Relaxed structures from a DFT study of interstitial H in amorphous In-Ga-Zn oxide (In:Ga:Zn = 1:1:2)

They can include metastable forms and reference structures, such as a clean host or a free molecule. Learned potentials proposed many of the starting structures, and made any amorphous part.

A periodic cell (Ga18HIn18O90Zn36, charge -1), relaxed in r2SCAN:
163
Lattice="12.8108 0 0 0 12.8108 0 0 0 12.8108" pbc="T T T"
Ga 1.47 0.228 0
Zn 0.294 4.302 0.251
O 6.791 5.188 0.274
O 11.963 5.863 0.404
Ga 3.237 3.222 0.546
Zn 7.41 7.059 0.542
O 3.89 9.081 0.513
O 8.65 10.317 0.62
O 2.411 1.626 0.722
Ga 9.069 12.108 0.738
O 2.089 4.657 0.772
Zn 1.964 8.574 0.772
In 4.341 11.27 0.758
O 5.031 0.47 0.976
O 12.057 2.683 0.97
Ga 6.76 0.863 1.107
O 4.473 6.069 1.431
Ga 11.448 9.868 1.393
Ga 10.486 3.558 1.494
O 0.503 12.516 1.486
O 7.148 2.653 1.593
In 11.524 0.699 1.931
O 10.745 8.248 1.921
In 5.918 4.469 2.027
Zn 4.982 8.34 2.004
O 4.289 3.195 2.119
Ga 2.746 5.821 2.06
O 0.428 9.576 2.096
Zn 3.602 0.993 2.236
Zn 11.448 6.43 2.158
O 6.992 7.915 2.168
Zn 7.55 9.889 2.178
O 10.704 11.408 2.188
O 7.993 12.737 2.157
O 9.905 2.047 2.348
O 1.92 7.429 2.275
O 5.676 10.39 2.291
O 3.277 11.788 2.509
O 10.275 4.954 2.612
In 1.328 11.277 2.949
In 8.163 1.8 3.393
O 7.054 5.254 3.525
Ga 0.666 8.225 3.543
O 2.507 4.929 3.653
Zn 9.964 8.398 3.652
Zn 4.804 11.168 3.701
O 12.687 6.421 3.75
O 8.642 9.809 3.846
O 4.82 7.999 3.928
Zn 9.798 11.437 3.873
O 11.994 0.678 3.967
O 3.029 1.559 4.042
Zn 3.618 3.4 3.98
Zn 9.074 4.992 4.079
O 6.287 0.974 4.315
In 6.835 7.279 4.254
Ga 0.918 5.058 4.525
O 2.007 9.265 4.454
O 11.942 8.67 4.641
O 9.054 0.301 4.695
In 1.022 1.346 4.721
O 0.196 3.37 4.652
O 9.474 6.823 4.673
O 1.31 12.05 4.82
O 8.366 3.33 4.967
Ga 3.453 8.255 5.096
Zn 4.51 0.887 5.216
Zn 6.646 4.179 5.244
Zn 10.768 0.928 5.325
O 4.258 11.693 5.382
O 4.793 3.707 5.474
Ga 7.405 0.186 5.577
In 11.37 6.621 5.71
O 10.26 10.741 5.695
O 2.888 6.705 5.795
O 7.182 8.592 5.848
Ga 8.476 9.949 5.849
O 6.323 5.989 6.019
O 7.169 11.259 5.951
Zn 4.416 5.617 6.062
In 2.323 10.857 6.141
Ga 11.675 9.688 6.177
O 0.438 5.531 6.275
Zn 5.455 10.553 6.54
O 3.844 9.355 6.632
O 0.901 1.682 6.736
In 12.314 3.447 6.696
O 10.664 4.924 6.734
O 10.585 1.974 6.853
Zn 8.74 2.688 6.872
O 7.384 1.272 7.028
O 0.361 10.333 7.001
O 4.18 1.265 7.095
O 11.077 8.176 7.159
Zn 6.889 7.354 7.282
Zn 4.218 3.182 7.449
Zn 1.93 6.165 7.469
Zn 2.32 1.043 7.843
O 3.649 4.965 7.787
O 8.813 9.802 7.761
Zn 9.507 5.368 8.171
O 2.31 11.802 8.19
O 5.65 11.304 8.328
In 5.87 0.746 8.393
O 8.33 3.83 8.418
O 8.509 7.02 8.492
Ga 9.808 8.42 8.482
Zn 3.873 8.621 8.491
Zn 11.264 1.359 8.592
Ga 0.494 11.31 8.556
O 12.343 3.011 8.745
H 1.221 5.135 8.727
O 2.231 7.643 8.727
O 5.551 7.596 8.694
O 5.459 2.799 9
O 11.972 12.466 8.971
In 7.737 10.921 9.1
Zn 4.482 5.948 9.172
O 2.522 2.095 9.434
Zn 3.978 11.53 9.421
Ga 6.884 3.753 9.596
O 7.414 0.051 9.679
In 12.548 4.887 9.72
O 10.428 5.123 10.006
O 10.524 8.532 10.144
O 4.681 0.353 10.242
Zn 0.833 2.176 10.156
O 6.192 5.372 10.182
In 7.172 7.305 10.215
O 3.783 9.698 10.217
O 0.353 10.454 10.193
Zn 9.57 3.402 10.32
O 10.394 1.674 10.385
O 7.565 9.328 10.388
Zn 4.105 2.249 10.481
Ga 1.86 7.186 10.481
O 0.048 6.772 10.559
O 9.548 11.414 10.606
Zn 8.88 0.575 10.841
O 3.401 6.247 10.815
O 7.771 2.887 10.945
Zn 12.334 8.689 10.928
In 11.578 11.84 11.049
Zn 2.059 10.293 11.128
O 0.043 3.543 11.313
Zn 6.183 12.464 11.267
O 0.249 0.631 11.472
In 9.296 9.494 11.617
Ga 4.914 9.173 11.659
O 1.489 8.536 11.763
In 10.394 5.992 11.929
O 5.853 7.607 11.907
Zn 11.581 2.013 11.956
O 4.358 3.513 11.951
O 8.743 7.258 11.958
O 5.668 10.791 12.035
In 4.903 5.617 12.083
O 7.69 0.274 12.413
O 11.436 9.96 12.354
O 2.572 11.645 12.363
O 9.734 4.032 12.643
Zn 7.833 3.569 12.716
O 10.562 0.173 12.803

A periodic cell (Ga18HIn18O90Zn36, charge -1), relaxed in r2SCAN:
163
Lattice="12.8108 0 0 0 12.8108 0 0 0 12.8108" pbc="T T T"
Ga 1.486 0.222 0.011
Zn 0.325 4.285 0.238
O 6.814 5.179 0.286
O 11.987 5.838 0.426
Ga 3.268 3.218 0.544
Zn 7.451 7.047 0.537
O 3.917 9.065 0.517
O 8.672 10.299 0.61
O 2.463 1.611 0.698
Ga 9.112 12.092 0.711
O 2.117 4.652 0.762
Zn 1.98 8.57 0.768
In 4.368 11.253 0.771
O 5.075 0.445 1.006
O 12.096 2.678 0.983
Ga 6.804 0.832 1.168
O 4.491 6.069 1.439
Ga 11.466 9.853 1.378
Ga 10.522 3.566 1.476
O 0.532 12.562 1.527
O 7.17 2.637 1.615
O 10.76 8.233 1.902
In 11.534 0.699 1.992
In 5.937 4.458 2.04
Zn 5.003 8.314 2.009
O 4.301 3.194 2.127
Ga 2.757 5.815 2.059
O 0.456 9.577 2.06
Zn 3.623 0.986 2.241
Zn 11.467 6.418 2.176
O 7.027 7.907 2.168
Zn 7.574 9.865 2.163
O 10.72 11.396 2.158
O 8.066 12.689 2.181
O 9.896 2.038 2.261
O 1.917 7.418 2.269
O 5.708 10.375 2.309
O 3.306 11.776 2.52
O 10.305 4.935 2.628
In 1.354 11.266 2.939
In 8.228 1.839 3.419
O 7.079 5.249 3.531
Ga 0.672 8.243 3.534
O 2.503 4.932 3.655
Zn 10.029 8.404 3.657
Zn 4.833 11.167 3.713
Zn 9.646 11.526 3.737
O 12.688 6.457 3.797
O 4.839 7.986 3.936
O 8.701 9.812 3.884
O 2.991 1.554 4.032
Zn 3.597 3.39 3.981
O 11.904 0.671 4.052
Zn 9.104 4.987 4.099
O 6.25 0.999 4.27
In 6.861 7.271 4.259
O 2.022 9.261 4.446
Ga 0.933 5.081 4.565
O 11.934 8.775 4.576
O 9.002 0.324 4.706
In 0.966 1.324 4.701
O 0.216 3.385 4.655
O 9.507 6.824 4.662
O 1.286 12.027 4.811
O 8.377 3.34 4.99
Ga 3.462 8.247 5.095
Zn 4.479 0.898 5.204
Zn 6.651 4.175 5.252
O 4.248 11.7 5.385
Ga 7.338 0.204 5.541
O 4.792 3.71 5.464
Zn 10.778 0.343 5.584
In 11.374 6.613 5.731
O 10.354 11.004 5.69
O 2.882 6.699 5.792
O 7.232 8.588 5.843
Ga 8.473 10.003 5.83
O 7.121 11.26 5.872
O 6.325 5.992 6.018
Zn 4.417 5.615 6.053
Ga 11.684 9.784 6.114
In 2.327 10.86 6.136
O 0.423 5.541 6.309
In 12.245 3.353 6.645
O 3.85 9.348 6.634
Zn 5.44 10.563 6.554
O 0.883 1.629 6.725
O 10.642 4.883 6.703
O 10.6 1.807 6.839
Zn 8.797 2.612 6.858
O 7.363 1.259 7.014
O 0.375 10.338 7
O 4.184 1.27 7.092
O 11.044 8.253 7.063
Zn 6.891 7.362 7.274
Zn 4.231 3.184 7.447
Zn 1.934 6.156 7.479
O 8.855 9.882 7.712
Zn 2.32 1.046 7.828
O 3.666 4.968 7.787
Zn 9.498 5.348 8.158
O 2.332 11.798 8.192
O 5.679 11.309 8.331
In 5.871 0.749 8.399
O 8.355 3.789 8.402
Ga 9.813 8.456 8.432
O 8.537 7.036 8.459
Zn 3.878 8.608 8.495
Zn 11.26 1.348 8.624
Ga 0.517 11.307 8.561
O 12.337 3.008 8.715
O 2.233 7.636 8.736
O 5.565 7.592 8.694
H 1.278 5.121 8.771
O 5.471 2.8 9.006
O 11.978 12.446 8.974
In 7.771 10.949 9.112
Zn 4.51 5.935 9.174
O 2.528 2.095 9.424
Zn 3.995 11.526 9.424
Ga 6.917 3.733 9.59
O 7.418 0.072 9.697
In 12.563 4.872 9.691
O 10.443 5.129 9.989
Zn 0.839 2.171 10.149
O 10.55 8.57 10.084
O 6.231 5.362 10.174
In 7.202 7.295 10.2
O 3.805 9.694 10.219
O 0.381 10.45 10.197
O 4.687 0.35 10.253
O 7.609 9.316 10.345
O 10.414 1.672 10.41
Zn 9.604 3.41 10.351
Zn 4.108 2.253 10.478
Ga 1.871 7.163 10.488
O 0.048 6.757 10.562
O 9.547 11.423 10.617
O 3.431 6.248 10.817
Zn 8.878 0.605 10.859
Zn 12.354 8.687 10.897
O 7.799 2.879 10.953
In 11.591 11.833 11.049
Zn 2.082 10.283 11.136
O 0.039 3.533 11.3
Zn 6.19 12.479 11.293
O 0.281 0.617 11.469
In 9.322 9.48 11.599
Ga 4.935 9.164 11.661
O 1.508 8.519 11.758
O 4.386 3.514 11.948
In 10.446 5.993 11.918
O 8.784 7.256 11.944
O 5.891 7.604 11.9
Zn 11.609 1.976 11.985
O 5.689 10.784 12.036
In 4.933 5.614 12.086
O 11.448 9.942 12.336
O 7.711 0.27 12.443
O 2.574 11.615 12.403
O 9.754 4.044 12.633
Zn 7.855 3.551 12.733
O 10.61 0.163 12.799

A periodic cell (Ga18HIn18O90Zn36, charge -1), relaxed in HSE06:
163
Lattice="12.8108 0 0 0 12.8108 0 0 0 12.8108" pbc="T T T"
O 10.581 0.158 0
Zn 0.281 4.299 0.25
O 6.787 5.18 0.272
O 11.936 5.851 0.388
Ga 3.241 3.229 0.549
Zn 7.389 7.058 0.527
O 3.903 9.097 0.508
O 8.673 10.316 0.608
O 2.44 1.619 0.696
In 4.35 11.282 0.743
Ga 9.091 12.102 0.741
O 2.073 4.638 0.796
Zn 1.984 8.569 0.765
O 5.057 0.457 0.994
O 12.051 2.667 0.969
Ga 6.782 0.851 1.116
O 4.469 6.026 1.412
Ga 11.465 9.858 1.396
Ga 10.481 3.525 1.499
O 0.524 12.529 1.491
O 7.154 2.639 1.607
In 11.54 0.69 1.931
O 10.777 8.245 1.944
In 5.921 4.459 2.014
Zn 4.998 8.407 2.014
O 4.299 3.192 2.115
Ga 2.749 5.813 2.058
O 0.446 9.582 2.108
Zn 3.601 0.994 2.225
Zn 11.454 6.411 2.16
O 6.984 7.914 2.163
Zn 7.571 9.885 2.174
O 10.734 11.401 2.192
O 8.015 12.73 2.157
O 1.944 7.43 2.268
O 5.693 10.408 2.276
O 9.915 2.022 2.367
O 3.278 11.781 2.487
O 10.276 4.93 2.593
In 1.336 11.285 2.939
In 8.173 1.782 3.402
O 7.05 5.255 3.508
Ga 0.686 8.221 3.542
O 2.519 4.934 3.657
O 12.719 6.417 3.726
Zn 9.992 8.378 3.676
Zn 4.803 11.191 3.678
O 8.672 9.797 3.827
O 4.822 8.039 3.931
Zn 9.817 11.421 3.872
O 12.021 0.705 3.958
O 3.032 1.554 4.04
Zn 3.616 3.395 3.97
Zn 9.087 4.989 4.067
In 6.789 7.263 4.231
O 6.316 0.964 4.333
Ga 0.922 5.055 4.512
O 2.018 9.262 4.458
O 9.072 0.288 4.699
In 1.037 1.345 4.732
O 0.215 3.37 4.677
O 9.582 6.776 4.676
O 11.983 8.644 4.668
O 1.316 12.046 4.804
O 8.368 3.323 4.96
Ga 3.46 8.268 5.107
Zn 4.522 0.9 5.223
Zn 6.648 4.181 5.225
Zn 10.778 0.957 5.301
O 4.242 11.706 5.362
O 4.8 3.686 5.465
Ga 7.429 0.154 5.58
In 11.412 6.615 5.745
O 10.267 10.701 5.69
O 2.922 6.717 5.8
O 7.286 8.509 5.807
Ga 8.485 9.926 5.831
O 7.159 11.22 5.9
O 6.313 5.983 5.995
Zn 4.414 5.59 6.064
In 2.313 10.86 6.128
Ga 11.69 9.671 6.184
O 0.466 5.542 6.259
Zn 5.425 10.623 6.545
O 3.844 9.383 6.63
O 0.937 1.689 6.734
In 12.346 3.452 6.714
O 10.609 1.982 6.845
O 10.735 4.939 6.804
Zn 8.753 2.67 6.872
O 7.423 1.223 7.04
O 0.367 10.343 6.998
O 4.219 1.256 7.109
O 11.089 8.177 7.176
Zn 6.918 7.326 7.265
Zn 4.246 3.177 7.452
Zn 1.947 6.166 7.463
Zn 2.35 1.038 7.845
O 3.663 4.956 7.792
O 8.802 9.8 7.755
Zn 9.527 5.362 8.202
O 2.32 11.796 8.18
O 5.676 11.321 8.329
In 5.908 0.756 8.412
O 8.332 3.833 8.405
O 8.523 7.019 8.505
Ga 9.808 8.427 8.481
Zn 3.894 8.632 8.483
Zn 11.28 1.353 8.586
Ga 0.51 11.307 8.556
H 1.206 5.101 8.727
O 2.273 7.626 8.73
O 5.572 7.596 8.674
O 12.362 3.005 8.75
O 5.487 2.799 8.997
O 11.999 12.464 8.979
In 7.742 10.906 9.097
Zn 4.485 5.958 9.172
O 2.539 2.07 9.448
Zn 3.998 11.546 9.419
Ga 6.895 3.773 9.589
O 7.444 0.023 9.683
In 12.545 4.881 9.737
O 10.435 5.104 10.042
O 10.528 8.55 10.137
O 4.72 0.36 10.24
Zn 0.848 2.18 10.151
O 6.205 5.386 10.176
In 7.171 7.319 10.204
O 3.801 9.711 10.211
O 0.366 10.447 10.188
Zn 9.565 3.379 10.323
O 10.402 1.666 10.382
O 7.593 9.327 10.389
Zn 4.125 2.252 10.48
O 0.079 6.767 10.538
Ga 1.88 7.174 10.475
O 9.589 11.399 10.611
Zn 8.919 0.528 10.846
O 3.414 6.237 10.822
O 7.763 2.906 10.937
Zn 12.342 8.669 10.915
In 11.607 11.819 11.048
Zn 2.068 10.28 11.129
O 0.053 3.534 11.312
Zn 6.213 12.465 11.272
O 0.26 0.612 11.475
In 9.319 9.492 11.614
Ga 4.917 9.181 11.658
O 1.513 8.521 11.757
O 5.851 7.612 11.887
Zn 11.6 1.99 11.951
O 4.355 3.523 11.954
In 10.342 5.943 11.963
O 8.744 7.252 11.959
O 5.668 10.795 12.027
In 4.911 5.613 12.078
O 7.712 0.279 12.422
O 11.457 9.95 12.359
O 2.582 11.642 12.357
Zn 7.818 3.55 12.717
O 9.719 3.997 12.66
Ga 1.484 0.223 12.808
